Relaxed structures: Bi2Se3 on ZrNCl

In the stack, the two sheets are strained by up to about 3% to share a cell.

The stack (Bi6Cl8N8Se9Zr8), relaxed in r2SCAN+rVV10:
39
Lattice="7.1834 0 0 -3.5917 6.221 0 0 0 30.6155" pbc="T T F"
Cl 1.796 1.037 6.993
Cl 5.387 1.037 6.993
Cl 0 4.147 6.993
Cl 3.592 4.147 6.993
Zr 0 0 8.798
Zr 3.592 0 8.798
Zr -1.796 3.11 8.798
Zr 1.796 3.111 8.798
N 0 2.074 9.258
N 3.592 2.074 9.258
N -1.796 5.184 9.258
N 1.796 5.184 9.258
N 0 0 10.975
N 3.591 0 10.975
N -1.795 3.11 10.975
N 1.795 3.111 10.975
Zr 0 2.074 11.434
Zr 3.592 2.074 11.433
Zr -1.796 5.184 11.434
Zr 1.796 5.184 11.434
Cl 1.791 1.042 13.239
Cl 5.385 1.032 13.243
Cl 0.001 4.148 13.248
Cl 3.599 4.146 13.23
Se 2.709 0.165 16.614
Se -0.884 2.247 16.612
Se 2.697 4.318 16.622
Bi 0.309 0.171 18.167
Bi 3.902 2.242 18.167
Bi 0.31 4.318 18.167
Se 5.1 0.171 20.11
Se 1.507 2.243 20.113
Se -2.086 4.317 20.112
Bi 2.704 0.17 22.058
Bi -0.887 2.243 22.058
Bi 2.705 4.317 22.057
Se 0.312 0.17 23.609
Se 3.901 2.244 23.609
Se 0.31 4.317 23.61
